Relaxed structures from a DFT study of a Si vacancy near the interface of SiO2 on 4H-SiC(11-20)

They can include metastable forms and reference structures, such as a clean host or a free molecule. Learned potentials proposed many of the starting structures, and made any amorphous part.

A periodic cell (C160H8O114Si211, charge +1, net moment 1 μB), relaxed in HSE06:
493
Lattice="10.6618 10.0772 0 -10.6618 10.0772 0 0.455 0.5969 26.1351" pbc="T T T"
C -2.568 12.181 0.547
C 8.113 12.279 0.52
C -6.165 7.107 0.647
C -4.26 9.531 0.609
Si -7.951 10.255 0.591
Si 2.859 10.25 0.64
C -7.86 12.171 0.589
C 2.823 12.178 0.614
C 4.747 7.064 0.729
C -0.565 7.241 0.745
Si -4.355 7.644 0.668
C 1.128 9.529 0.742
C -9.723 9.564 0.734
Si -2.545 10.283 0.727
Si 7.94 10.419 0.742
Si 4.533 15.298 0.732
C -0.718 17.316 0.71
Si 1.012 2.677 0.774
C -4.364 4.634 0.831
C 0.93 4.564 0.794
Si 4.581 5.156 0.774
Si -0.741 5.384 0.817
C 6.263 7.218 0.791
Si -4.349 12.749 0.802
Si 1.012 12.73 0.793
Si 6.308 12.849 0.786
C 0.896 14.634 0.78
Si -0.793 15.429 0.793
Si 1.239 7.69 0.893
C -4.349 14.593 0.884
Si 1.081 17.792 0.852
O 6.375 10.022 0.962
C 7.107 7.095 2.086
C 8.928 9.684 2.148
Si 0.063 0.199 2.24
Si -1.651 2.772 2.163
C -3.4 7.129 2.212
Si -7 7.734 2.234
Si -1.606 7.786 2.233
C -7.059 9.63 2.166
C 3.724 9.641 2.215
C -1.64 9.667 2.233
Si -5.257 10.222 2.154
Si 0.14 10.258 2.218
Si -6.988 12.739 2.202
Si -1.659 12.801 2.151
Si 3.671 12.795 2.213
C 3.641 14.673 2.248
Si -1.741 17.859 2.182
C 0.096 2.081 2.26
C 3.666 4.545 2.27
C -1.648 4.652 2.29
Si 1.91 5.183 2.307
Si -3.429 5.253 2.321
Si 3.777 7.726 2.272
Si 5.447 10.343 2.296
C -5.233 12.097 2.284
C 0.109 12.144 2.275
C 5.437 12.204 2.308
C -1.664 14.698 2.278
Si -3.449 15.27 2.338
Si 1.866 15.273 2.286
C 1.908 17.15 2.329
C 2.025 7.052 2.382
Si 6.334 7.743 3.739
C -4.331 9.622 3.713
Si -7.905 10.253 3.741
C -7.897 12.142 3.747
C -2.548 12.168 3.725
C 8.112 12.191 3.723
C -0.828 17.212 3.735
Si 0.993 2.698 3.802
C -4.331 4.614 3.826
C 1.003 4.579 3.826
Si -0.761 5.235 3.825
Si 4.558 5.2 3.808
C -6.085 7.124 3.755
C -0.743 7.132 3.782
C 4.594 7.101 3.81
Si -4.304 7.745 3.759
Si 1.047 7.733 3.826
C -9.69 9.627 3.761
C 1.033 9.622 3.76
C 6.334 9.639 3.776
Si -2.549 10.276 3.756
Si 2.802 10.262 3.763
Si 8.093 10.296 3.759
C 2.777 12.157 3.753
Si -4.335 12.751 3.798
Si 0.994 12.774 3.805
Si 6.334 12.813 3.816
C -4.339 14.64 3.84
C 0.987 14.662 3.816
Si -0.785 15.303 3.806
Si 4.55 15.305 3.786
Si 0.971 17.817 3.799
Si 0.108 0.184 5.315
C 0.108 2.073 5.327
Si -1.661 2.711 5.301
C -1.659 4.597 5.338
C 3.668 4.577 5.331
Si -3.433 5.233 5.347
C -3.421 7.124 5.303
C 7.231 7.112 5.276
Si -6.993 7.737 5.295
Si -1.646 7.748 5.315
Si 3.683 7.736 5.328
C -7.003 9.623 5.277
C -1.66 9.636 5.294
C 3.677 9.627 5.306
C 8.993 9.639 5.282
Si -5.221 10.248 5.28
Si 0.124 10.256 5.306
Si 5.449 10.261 5.324
C -5.221 12.137 5.324
C 0.113 12.147 5.328
C 5.448 12.157 5.331
Si -6.997 12.764 5.3
Si -1.662 12.776 5.295
Si 3.668 12.779 5.305
C -1.663 14.666 5.33
C 3.666 14.669 5.318
Si -3.438 15.29 5.343
Si 1.889 15.296 5.336
C 1.882 17.192 5.317
Si -1.67 17.823 5.3
Si 1.899 5.214 5.351
C 1.911 7.109 5.356
C -6.097 7.112 6.825
C 4.573 7.106 6.847
Si -4.318 7.738 6.838
Si 6.344 7.734 6.832
C -9.659 9.625 6.844
C -4.327 9.623 6.822
C 1.007 9.625 6.848
C 6.34 9.623 6.845
Si -7.882 10.252 6.833
Si -2.549 10.257 6.837
Si 2.783 10.256 6.846
Si 8.111 10.261 6.838
C -7.884 12.145 6.835
C -2.551 12.15 6.835
C 2.781 12.15 6.838
C 8.111 12.155 6.837
C -0.767 17.193 6.83
Si 1.003 2.696 6.867
C -4.323 4.59 6.869
C 1.008 4.583 6.876
Si -0.764 5.22 6.869
Si 4.565 5.211 6.863
C -0.76 7.116 6.851
Si 1.016 7.736 6.873
Si -4.328 12.768 6.858
Si 1.003 12.773 6.866
Si 6.336 12.779 6.867
C -4.323 14.659 6.87
C 1.007 14.662 6.867
Si -0.767 15.295 6.857
Si 4.563 15.295 6.856
Si 1.008 17.814 6.856
C 0.114 2.071 8.403
Si -1.66 2.697 8.387
C -1.653 4.585 8.393
C 3.678 4.577 8.393
Si -3.427 5.217 8.4
Si 1.905 5.213 8.408
C -3.424 7.111 8.372
C 1.91 7.109 8.398
C 7.241 7.107 8.362
Si -6.979 7.73 8.367
Si -1.649 7.736 8.386
Si 3.685 7.73 8.38
C -6.989 9.618 8.366
C -1.66 9.624 8.373
C 3.674 9.619 8.378
C 9.004 9.624 8.368
Si -5.214 10.25 8.372
Si 0.116 10.255 8.389
Si 5.449 10.252 8.386
Si 10.779 10.255 8.388
C -5.216 12.144 8.392
C 0.115 12.148 8.403
C 5.447 12.147 8.397
Si -6.993 12.766 8.377
Si -1.66 12.772 8.383
Si 3.67 12.769 8.38
C -1.651 14.66 8.386
C 3.679 14.658 8.39
Si -3.426 15.289 8.395
Si 1.905 15.29 8.4
C 1.907 17.186 8.381
Si -1.648 17.812 8.374
Si 1.005 2.691 9.949
C -4.31 4.579 9.935
C 1.02 4.579 9.943
Si -0.754 5.212 9.924
Si 4.577 5.205 9.927
C -6.078 7.1 9.889
C -0.748 7.107 9.915
C 4.585 7.099 9.896
Si -4.304 7.73 9.91
Si 1.023 7.733 9.931
Si 6.359 7.729 9.903
C -9.656 9.623 9.922
C -4.325 9.619 9.909
C 1.004 9.624 9.926
C 6.34 9.618 9.914
Si -7.879 10.244 9.911
Si -2.549 10.25 9.913
Si 2.781 10.246 9.918
Si 8.115 10.25 9.911
C -7.884 12.136 9.9
C -2.551 12.144 9.918
C 2.778 12.138 9.904
C 8.111 12.144 9.92
Si -4.327 12.765 9.935
Si 1.005 12.769 9.949
Si 6.336 12.767 9.939
C -4.31 14.654 9.929
C 1.023 14.656 9.937
Si -0.751 15.288 9.915
Si 4.577 15.284 9.929
C -0.745 17.183 9.902
Si 1.025 17.809 9.919
C -3.386 7.104 11.435
C 7.279 7.102 11.423
Si -6.961 7.71 11.421
Si 3.699 7.712 11.425
C -6.988 9.601 11.444
C -1.661 9.622 11.445
C 3.672 9.602 11.449
C 9.004 9.62 11.44
Si 5.437 10.25 11.449
Si -5.225 10.25 11.448
Si -6.999 12.756 11.431
Si 3.663 12.756 11.435
C -1.631 14.655 11.445
C 1.927 17.179 11.443
Si -1.614 17.811 11.444
C 0.106 2.079 11.505
Si -1.664 2.69 11.459
C -1.634 4.578 11.454
C 3.69 4.561 11.459
Si -3.411 5.207 11.467
Si 1.924 5.209 11.476
C 1.924 7.103 11.454
Si -1.617 7.735 11.455
Si 0.114 10.258 11.469
C -5.224 12.142 11.474
C 5.439 12.142 11.475
C 0.105 12.157 11.506
Si -1.665 12.768 11.455
C 3.693 14.638 11.467
Si -3.408 15.283 11.456
Si 1.927 15.286 11.473
Si 0.116 20.334 11.467
C -6.011 7.029 12.889
C 4.65 7.032 12.888
Si -4.28 7.735 12.949
Si 6.384 7.734 12.933
C -7.93 12.11 12.908
C 2.732 12.109 12.912
C -4.286 4.564 13.021
C 1.078 4.618 13.047
Si -0.716 5.228 12.967
Si 4.596 5.155 13.001
C -0.711 7.111 12.996
Si 1.071 7.742 13.006
C -4.36 9.626 12.979
C 0.995 9.617 13.001
C 6.305 9.622 12.973
Si -7.897 10.23 12.978
Si -2.582 10.224 12.978
Si 2.762 10.229 12.984
Si 8.083 10.222 12.974
C -2.583 12.121 12.983
C 8.082 12.119 12.987
Si -4.336 12.76 13.029
Si 6.328 12.757 13.029
C -4.286 14.643 13.006
C 1.083 14.694 13.044
Si 4.597 15.228 13.018
Si -0.709 15.305 12.957
C -0.705 17.187 12.983
Si 1.075 17.816 12.994
C 0.999 19.692 12.998
Si 1.015 2.719 13.054
Si 1.014 12.797 13.055
Si -1.683 2.723 14.433
Si -6.798 7.68 14.384
Si 3.863 7.678 14.387
Si -7.093 12.67 14.431
Si 3.571 12.661 14.435
Si -1.686 12.804 14.425
C -1.628 4.604 14.475
Si -3.382 5.294 14.501
C -3.404 7.154 14.498
C 2.08 7.205 14.523
C 7.267 7.154 14.472
Si -1.644 7.696 14.521
C -6.946 9.521 14.471
C 3.716 9.519 14.474
C -1.678 9.553 14.459
C 8.989 9.551 14.452
Si 0.033 10.212 14.503
Si 10.699 10.207 14.502
C 5.361 12.103 14.549
C -1.624 14.683 14.461
Si -3.373 15.373 14.476
C 2.082 17.276 14.506
Si -1.637 17.773 14.505
C 0.064 2.03 14.578
C 3.726 4.496 14.591
Si 1.993 5.326 14.593
Si -5.217 10.219 14.569
Si 5.448 10.21 14.56
C -5.306 12.117 14.559
C 0.058 12.111 14.579
C 3.731 14.562 14.62
Si 1.996 15.397 14.595
H -2.172 9.931 15.361
H 8.493 9.925 15.355
H 2.89 12.137 15.635
H -7.784 12.156 15.629
O -5.905 7.266 15.726
O 4.769 7.263 15.72
O 0.962 5.065 15.82
O -0.965 6.917 15.844
O -7.61 9.48 15.772
O -4.465 9.463 15.824
O 3.064 9.479 15.782
O 6.207 9.456 15.812
O 5.511 12.733 15.845
O -4.221 15.083 15.838
O 0.959 15.137 15.816
O -0.963 16.995 15.83
O -4.232 4.999 15.867
Si -0.645 5.311 15.906
Si 6.308 7.812 15.942
Si 1.794 8.409 15.949
O 0.564 9.456 15.851
O -2.207 12.415 15.948
O -5.183 12.765 15.855
Si -0.647 15.388 15.896
Si 1.794 18.471 15.931
O 0.558 19.515 15.85
O 0.352 2.439 15.956
Si -4.37 7.819 15.969
O 8.472 12.407 15.96
O 0.335 12.515 15.962
Si 5.013 14.305 16.024
Si -5.66 14.353 15.985
Si -0.951 2.803 16.919
Si -0.974 12.884 16.917
O -1.047 4.417 17.21
O -1.06 14.5 17.201
O 1.71 7.621 17.345
O 1.735 17.638 17.303
O 4.422 4.597 17.445
O -3.726 7.483 17.428
O 6.99 7.468 17.382
O 4.461 14.496 17.521
O -0.914 2.045 18.309
O -0.963 12.132 18.31
Si 1.794 7.795 18.942
Si -3.456 8.07 18.926
Si 7.246 8.072 18.87
O 8.701 8.799 18.94
Si 1.829 17.841 18.895
O -1.998 8.787 18.986
Si -6.037 14.35 19.004
O 5.956 9.009 19.131
Si 4.635 14.304 19.107
O -7.27 8.047 19.169
O 3.368 8.055 19.217
O -4.723 9.042 19.2
O 0.742 18.992 19.25
O -6.611 12.895 19.309
O 0.681 8.895 19.359
O -4.474 14.376 19.395
O 3.906 10.438 19.62
O 4.073 12.918 19.642
O 6.175 14.326 19.556
O -6.863 10.435 19.66
O 1.484 6.473 19.832
Si 4.513 8.991 19.843
O 1.478 16.546 19.814
Si -1.246 2.071 19.88
O 3.835 5.331 19.911
Si -6.19 9.013 19.866
Si -1.261 12.169 19.888
O 3.829 15.457 19.868
Si -0.703 19.241 19.911
Si -0.778 9.17 19.999
O -3.439 6.999 20.136
O 7.258 7.029 20.099
O 7.877 12.484 20.168
O -2.784 12.556 20.204
O 1.779 1.975 20.285
Si -7.291 11.823 20.27
O -0.933 10.707 20.424
O 9.79 10.681 20.404
Si 3.522 11.695 20.491
O 1.928 11.87 20.553
O -0.416 3.183 20.698
O -0.313 13.219 20.657
Si -3.705 13.774 20.686
Si 2.547 5.717 20.797
Si 6.996 13.676 20.786
Si 2.534 15.764 20.773
Si 1.058 2.997 21.304
O -0.716 18.379 21.288
O 1.817 4.413 21.391
O -2.87 4.83 21.441
O -0.88 8.403 21.408
O -6.045 8.617 21.422
O 4.704 8.623 21.407
Si 1.113 12.998 21.354
O 1.87 14.422 21.361
O -2.852 14.957 21.373
Si -3.455 6.322 21.605
Si -3.445 16.437 21.564
O -6.89 11.897 21.829
O -4.766 13.316 21.791
O 3.09 6.625 22.035
O 4.122 11.491 21.992
O 6.132 13.04 21.985
O 3.047 16.659 22.027
O -4.973 6.343 22.195
O 5.718 6.349 22.174
Si -6.232 7.345 22.395
Si 4.483 7.371 22.405
O -2.533 7.025 22.73
Si -5.602 12.295 22.694
O -2.546 17.208 22.677
Si -1.529 18.442 22.655
O 1.017 2.377 22.81
Si -1.636 8.36 22.824
O 8.309 9.762 22.781
Si 5.261 12.108 22.949
O 1.023 12.406 22.861
O -4.728 10.99 22.997
O -2.621 9.593 23.144
O 6.241 11.009 23.71
O -6.283 7.887 23.915
O 4.514 7.919 23.927
Si -3.442 10.733 23.935
Si 7.828 10.798 23.881
O 8.513 12.229 23.903
O -0.505 8.279 23.987
O -2.572 12.103 23.964
O -0.587 18.422 23.975
O -0.482 4.046 24.082
O -6.071 12.976 24.07
O 4.537 12.959 24.094
O -0.634 13.87 24.101
Si 0.927 3.267 24.15
Si 0.847 13.239 24.217
O 2.316 4.086 24.33
O 2.223 14.113 24.387
O -3.041 4.595 24.455
O -3.105 14.628 24.487
Si -1.846 3.496 24.794
Si -2.031 13.383 24.787
Si 3.687 3.674 25.14
Si 3.636 13.751 25.157
Si -6.755 8.378 25.364
Si 4.143 8.371 25.427
Si -0.325 8.99 25.417
O 8.609 10.103 25.374
O -4.178 10.456 25.383
Si -0.596 19.069 25.436
Si -2.935 5.834 25.534
O -3.253 7.443 25.469
O 1.02 9.944 25.531
O -6.859 10.017 25.461
O 4.054 10.016 25.547
O 4.31 15.184 25.544
O 0.768 2.557 25.602
O 4.356 5.094 25.568
O -1.486 10.112 25.553
Si -2.952 15.819 25.604
O 7.342 7.38 25.732
O 0.754 12.537 25.672
O -1.334 15.735 25.692
O 2.377 17.915 25.653
O 0.535 20.225 25.673
O -1.333 5.669 25.754
O 2.652 7.779 25.78
H -4.658 12.905 25.77
H 6.019 12.95 25.762
H 1.873 15.627 26.041
H 1.914 5.555 26.056

A periodic cell (C160H8O114Si211), relaxed in HSE06:
493
Lattice="10.6618 10.0772 0 -10.6618 10.0772 0 0.455 0.5969 26.1351" pbc="T T T"
C -2.546 12.156 0.544
C 8.031 12.195 0.492
C -4.231 9.515 0.618
Si -7.912 10.225 0.628
Si 2.903 10.228 0.636
Si 7.574 10.263 0.58
C -7.846 12.149 0.6
C 2.853 12.153 0.594
C -6.125 7.097 0.665
C -0.535 7.218 0.75
Si -4.323 7.622 0.673
C -9.65 9.518 0.748
C 1.164 9.505 0.742
Si -2.516 10.256 0.73
Si 4.559 15.29 0.735
Si 1.007 2.625 0.779
C 0.94 4.526 0.794
C -4.341 4.645 0.832
Si 4.595 5.097 0.768
Si -0.733 5.351 0.808
C 4.788 7.065 0.758
C 6.265 7.095 0.84
Si -4.331 12.702 0.797
Si 1.044 12.692 0.772
Si 6.301 12.86 0.774
C 0.931 14.588 0.786
Si -0.735 15.414 0.808
C -0.611 17.256 0.767
Si 1.263 7.668 0.903
C -4.331 14.552 0.872
Si 1.154 17.751 0.895
Si -1.686 2.688 2.105
C 7.098 7.109 2.074
Si -1.633 12.778 2.148
Si 0.014 0.15 2.202
C -3.369 7.114 2.222
Si -1.58 7.762 2.235
C -7.013 9.61 2.192
C -1.612 9.646 2.237
C 3.796 9.622 2.193
C 8.896 9.648 2.216
Si -5.227 10.199 2.169
Si 0.169 10.234 2.214
Si 5.633 10.279 2.206
Si -6.976 12.715 2.201
Si 3.71 12.756 2.202
C 3.675 14.64 2.249
Si -1.673 17.875 2.177
C 0.085 2.04 2.254
C 3.685 4.534 2.269
C -1.64 4.603 2.272
Si -3.407 5.231 2.318
Si 1.916 5.156 2.302
Si -6.959 7.711 2.255
Si 3.793 7.727 2.299
C -5.214 12.078 2.285
C 0.133 12.119 2.263
C 5.467 12.171 2.291
C -1.642 14.68 2.278
Si -3.423 15.227 2.327
Si 1.904 15.239 2.294
C 2.05 7.028 2.39
C 1.969 17.11 2.373
C -9.676 9.606 3.748
C -4.301 9.605 3.724
Si -7.895 10.231 3.741
Si 2.855 10.242 3.743
C -7.887 12.125 3.744
C 2.801 12.134 3.744
C -2.527 12.151 3.723
C 8.125 12.156 3.725
Si 0.987 2.664 3.786
C -4.309 4.587 3.826
C 1.017 4.551 3.821
Si -0.753 5.197 3.806
Si 4.572 5.191 3.812
C -6.048 7.101 3.772
C -0.721 7.104 3.782
C 4.61 7.085 3.825
Si -4.273 7.724 3.765
Si 1.066 7.712 3.828
Si 6.343 7.745 3.767
C 1.07 9.601 3.754
C 6.362 9.614 3.813
Si -2.523 10.256 3.759
Si 8.127 10.252 3.772
Si -4.314 12.734 3.794
Si 1.02 12.749 3.796
Si 6.356 12.775 3.801
C -4.319 14.638 3.833
C 1.008 14.633 3.819
Si -0.76 15.286 3.813
Si 4.578 15.28 3.785
C -0.808 17.182 3.753
Si 0.995 17.797 3.806
Si 0.123 0.16 5.308
C 0.122 2.052 5.327
Si -1.652 2.685 5.287
C -1.642 4.575 5.334
C 3.683 4.561 5.33
Si -3.415 5.21 5.341
Si 1.909 5.193 5.345
C -3.398 7.104 5.31
C 7.251 7.094 5.287
Si -6.973 7.72 5.298
Si -1.624 7.726 5.313
Si 3.696 7.723 5.338
C -6.985 9.609 5.283
C -1.634 9.617 5.295
C 3.696 9.61 5.309
C 9.013 9.62 5.321
Si -5.204 10.233 5.28
Si 0.152 10.238 5.299
Si 5.469 10.245 5.323
C -5.205 12.128 5.32
C 0.132 12.128 5.323
C 5.464 12.139 5.329
Si -6.988 12.747 5.295
Si -1.642 12.759 5.295
Si 3.689 12.76 5.296
C -1.646 14.646 5.334
C 3.684 14.651 5.318
Si -3.416 15.279 5.348
Si 1.908 15.278 5.336
C 1.902 17.174 5.332
Si -1.646 17.812 5.309
C 1.927 7.09 5.361
C -6.08 7.099 6.832
Si -4.302 7.724 6.838
Si 6.358 7.726 6.84
C -9.642 9.612 6.848
C -4.31 9.612 6.824
C 1.024 9.611 6.849
Si -7.868 10.238 6.833
Si -2.53 10.242 6.834
Si 2.799 10.244 6.842
Si 8.128 10.246 6.85
C -7.871 12.132 6.835
C -2.536 12.136 6.834
C 2.795 12.137 6.835
C 8.124 12.141 6.839
C -0.752 17.177 6.845
Si 1.013 2.679 6.861
C -4.308 4.577 6.869
C 1.022 4.568 6.875
Si -0.751 5.204 6.862
Si 4.578 5.199 6.863
C -0.744 7.101 6.854
C 4.588 7.094 6.856
Si 1.03 7.722 6.875
C 6.353 9.611 6.859
Si -4.314 12.756 6.857
Si 1.019 12.759 6.861
Si 6.35 12.764 6.861
C -4.31 14.646 6.869
C 1.022 14.647 6.869
Si -0.751 15.282 6.861
Si 4.578 15.281 6.852
Si 1.024 17.801 6.862
C 0.125 2.062 8.405
Si -1.65 2.687 8.383
C -1.64 4.576 8.392
C 3.689 4.568 8.394
Si -3.415 5.207 8.396
Si 1.915 5.202 8.406
C -3.411 7.102 8.376
C 1.922 7.099 8.403
C 7.253 7.098 8.373
Si -6.967 7.721 8.368
Si -1.637 7.725 8.384
Si 3.697 7.722 8.384
C -6.976 9.61 8.371
C -1.647 9.615 8.375
C 3.685 9.611 8.381
C 9.016 9.615 8.385
Si -5.201 10.241 8.371
Si 0.129 10.245 8.386
Si 5.461 10.243 8.389
C -5.204 12.136 8.392
C 0.126 12.139 8.402
C 5.458 12.138 8.398
Si -6.983 12.757 8.374
Si -1.649 12.762 8.381
Si 3.682 12.76 8.375
C 3.69 14.649 8.387
C -1.641 14.65 8.389
Si -3.414 15.281 8.397
Si 1.916 15.281 8.399
C 1.919 17.177 8.391
Si -1.636 17.804 8.382
Si 0.129 20.322 8.388
Si 1.013 2.686 9.948
C -4.301 4.575 9.932
C 1.03 4.574 9.943
Si -0.745 5.207 9.92
Si 4.585 5.201 9.928
C -6.069 7.096 9.893
C -0.738 7.102 9.917
C 4.594 7.094 9.903
Si -4.295 7.726 9.909
Si 1.033 7.727 9.932
Si 6.368 7.725 9.911
C -9.647 9.619 9.927
C -4.315 9.615 9.91
C 1.013 9.619 9.928
C 6.347 9.615 9.924
Si -7.87 10.24 9.911
Si -2.539 10.245 9.911
Si 2.79 10.241 9.917
Si 8.124 10.245 9.918
C -7.875 12.132 9.901
C -2.543 12.139 9.919
C 2.786 12.133 9.901
C 8.119 12.14 9.922
Si -4.318 12.761 9.934
Si 1.013 12.764 9.946
Si 6.344 12.763 9.937
C -4.302 14.65 9.932
C 1.029 14.651 9.938
Si -0.744 15.283 9.917
Si 4.585 15.279 9.921
C -0.737 17.178 9.913
Si 1.033 17.805 9.925
C -3.379 7.104 11.436
C 7.283 7.103 11.437
Si -6.956 7.712 11.421
Si 3.706 7.712 11.429
C -6.983 9.602 11.447
C -1.655 9.621 11.446
Si -5.219 10.251 11.446
Si -6.994 12.756 11.431
Si 3.668 12.756 11.429
C -1.627 14.654 11.449
C 0.111 2.079 11.509
Si -1.659 2.69 11.458
C -1.627 4.578 11.451
C 3.697 4.561 11.461
Si -3.404 5.207 11.46
Si 1.931 5.208 11.476
C 1.932 7.103 11.46
Si -1.61 7.734 11.453
C 3.679 9.602 11.453
C 9.009 9.621 11.45
Si 0.12 10.257 11.468
Si 5.443 10.25 11.454
C -5.218 12.142 11.476
C 5.444 12.143 11.478
C 0.11 12.156 11.505
Si -1.66 12.767 11.456
C 3.697 14.638 11.454
Si -3.404 15.283 11.461
Si 1.931 15.286 11.47
C 1.932 17.18 11.452
Si -1.609 17.811 11.451
Si 0.121 20.334 11.468
C -6.009 7.036 12.89
C 4.653 7.035 12.898
Si -4.276 7.741 12.946
Si 6.386 7.74 12.948
C -7.928 12.112 12.909
C 2.733 12.111 12.906
C -4.282 4.571 13.012
C 1.082 4.622 13.048
Si -0.71 5.232 12.963
Si 4.599 5.158 13.004
C -0.705 7.114 12.996
Si 1.076 7.744 13.009
C -4.357 9.631 12.977
C 1 9.62 13.002
C 6.306 9.63 12.984
Si -7.896 10.232 12.981
Si -2.578 10.227 12.977
Si 2.766 10.232 12.985
Si 8.085 10.227 12.98
C -2.578 12.124 12.987
C 8.084 12.124 12.988
Si -4.332 12.764 13.031
Si 6.33 12.764 13.031
C -4.282 14.647 13.014
C 1.082 14.699 13.041
Si 4.599 15.236 12.995
Si -0.71 15.308 12.96
C -0.704 17.19 12.992
Si 1.077 17.822 13.002
C 1 19.698 13.001
Si 1.016 2.724 13.059
Si 1.016 12.801 13.054
Si -1.686 2.733 14.433
Si -6.8 7.685 14.386
Si 3.864 7.686 14.395
Si -7.093 12.675 14.43
Si 3.569 12.675 14.426
Si -1.683 12.81 14.432
C -1.626 4.613 14.469
Si -3.377 5.305 14.488
C -3.399 7.165 14.494
C 2.08 7.211 14.532
C 7.265 7.163 14.494
Si -1.639 7.703 14.517
C -6.946 9.527 14.476
C 3.716 9.528 14.481
C -1.674 9.559 14.456
C 8.989 9.558 14.458
Si 0.035 10.22 14.5
Si 10.697 10.219 14.501
C -1.624 14.69 14.467
Si -3.375 15.381 14.489
C 2.08 17.287 14.522
Si -1.637 17.78 14.514
C 0.058 2.04 14.588
C 3.726 4.5 14.59
Si 1.994 5.33 14.595
Si -5.218 10.226 14.565
Si 5.446 10.225 14.571
C -5.305 12.123 14.559
C 0.061 12.118 14.583
C 5.357 12.123 14.558
C 3.725 14.578 14.576
Si 1.995 15.407 14.585
H -2.167 9.936 15.359
H 8.497 9.933 15.362
H -7.785 12.162 15.628
H 2.877 12.166 15.625
O -5.901 7.275 15.722
O 4.766 7.275 15.731
O -4.232 5.015 15.848
O 0.96 5.064 15.819
O -0.962 6.924 15.84
O -7.603 9.483 15.782
O -4.461 9.475 15.817
O 3.059 9.487 15.788
O 6.204 9.473 15.824
O -4.227 15.088 15.85
O 0.964 15.141 15.812
O -0.958 17.003 15.836
O 0.563 19.544 15.85
Si -0.646 5.317 15.902
O 0.561 9.468 15.85
O -5.185 12.77 15.856
O 5.473 12.775 15.853
Si -0.641 15.397 15.897
Si 1.787 18.49 15.949
O 0.329 2.437 15.977
Si -4.368 7.832 15.964
Si 6.302 7.83 15.967
Si 1.788 8.418 15.957
O -2.201 12.423 15.956
O 8.451 12.422 15.953
O 0.338 12.518 15.968
Si -5.667 14.357 15.989
Si 4.988 14.362 15.974
Si -0.982 2.813 16.931
Si -0.968 12.895 16.926
O -1.06 4.431 17.205
O -1.054 14.512 17.201
O 1.666 17.705 17.344
O 4.386 4.601 17.437
O -3.734 7.52 17.429
O 6.952 7.509 17.424
O 1.677 7.645 17.36
O 4.354 14.687 17.409
O -0.994 2.08 18.334
O -0.957 12.168 18.331
Si 7.181 8.132 18.915
Si -3.512 8.15 18.918
Si 1.733 17.883 18.944
Si 1.72 7.847 18.959
O -2.068 8.895 18.985
O 8.614 8.896 18.979
Si -6.105 14.386 19.008
Si 4.557 14.376 18.971
O -7.358 8.073 19.216
O 5.864 9.04 19.162
O -4.816 9.085 19.154
O 3.291 8.092 19.257
O 0.611 8.97 19.334
O -6.598 12.902 19.32
O 3.951 12.94 19.299
O 6.126 14.383 19.322
O -4.555 14.489 19.428
O 0.626 18.992 19.358
O 3.784 10.48 19.621
O -6.964 10.459 19.662
O 1.42 16.556 19.825
Si -1.342 2.128 19.907
O 3.69 5.336 19.874
O 1.382 6.543 19.863
Si -6.263 9.05 19.868
Si 4.421 9.051 19.878
Si -1.335 12.235 19.896
O 3.786 15.451 19.871
Si -0.839 9.249 20.001
Si -0.823 19.299 20.01
O -3.482 7.106 20.141
O 7.243 7.096 20.145
O -2.877 12.616 20.118
O 7.77 12.54 20.163
O 1.745 2.076 20.268
Si 3.314 11.843 20.26
Si -7.337 11.863 20.276
O 1.716 12.037 20.28
O -1.009 10.778 20.457
O 9.709 10.758 20.456
Si 6.879 13.792 20.628
O -0.49 3.235 20.708
O -0.463 13.311 20.721
Si -3.765 13.83 20.677
Si 2.447 5.759 20.806
Si 2.497 15.794 20.776
Si 0.984 3.043 21.314
O -2.924 4.892 21.3
Si 1.013 13.067 21.306
O 1.708 4.478 21.43
O -0.908 8.455 21.396
O -6.072 8.663 21.422
O 4.606 8.686 21.442
O 1.801 14.472 21.367
O -2.892 14.987 21.376
O -0.933 18.496 21.402
Si -3.476 6.375 21.583
Si -3.47 16.472 21.597
O 5.79 13.378 21.723
O -6.917 11.907 21.831
O 3.738 11.879 21.814
O -4.794 13.328 21.793
O 3.036 6.653 22.033
O 3.036 16.691 22.015
O 5.657 6.366 22.118
O -4.981 6.398 22.185
Si -6.247 7.384 22.393
Si 4.437 7.389 22.391
O -2.512 7.014 22.708
Si -5.627 12.302 22.694
Si 5.017 12.34 22.664
O 0.991 2.369 22.792
Si -1.64 8.362 22.824
O 1.013 12.414 22.795
O -2.615 17.176 22.778
Si -1.673 18.496 22.832
O -4.744 11.004 23.008
O 5.958 11.093 22.991
O 8.054 9.69 23.11
O -2.649 9.572 23.158
O 8.242 12.221 23.774
O -6.273 7.905 23.917
O 4.527 7.871 23.935
Si -3.457 10.724 23.939
Si 7.297 10.9 23.878
O -0.494 8.281 23.973
O -2.56 12.078 23.955
O 4.537 13.031 24.027
O -0.572 18.366 24.01
O -0.57 3.898 24.121
O -6.09 12.988 24.07
O -0.615 13.845 24.105
Si 0.872 3.189 24.176
Si 0.871 13.212 24.187
O 2.261 4.041 24.352
O -3.06 4.609 24.443
O 2.225 14.104 24.377
O -3.073 14.598 24.484
Si -1.987 3.364 24.749
Si -2.002 13.341 24.783
Si 3.648 3.654 25.145
Si 3.655 13.762 25.142
Si 4.157 8.348 25.416
Si -6.72 8.361 25.387
Si -0.298 8.964 25.417
O -4.16 10.453 25.398
O 6.855 10.78 25.424
Si -2.904 5.823 25.527
O -3.228 7.441 25.466
O 1.062 9.902 25.526
O -6.822 9.998 25.489
O 4.059 9.974 25.533
Si -0.447 19.02 25.482
O 0.784 2.464 25.622
O 4.341 5.082 25.567
O -1.447 10.098 25.557
O 0.786 12.499 25.643
O 4.3 15.201 25.552
Si -2.904 15.764 25.606
O 0.842 20.046 25.566
O -1.3 5.702 25.722
O -1.304 15.74 25.706
O 2.452 17.838 25.708
O 7.319 7.338 25.83
O 2.695 7.731 25.809
O 8.934 9.832 25.772
H -4.644 12.881 25.761
H 5.923 13.068 25.774
H 1.919 5.516 26.055
H 1.903 15.599 26.053
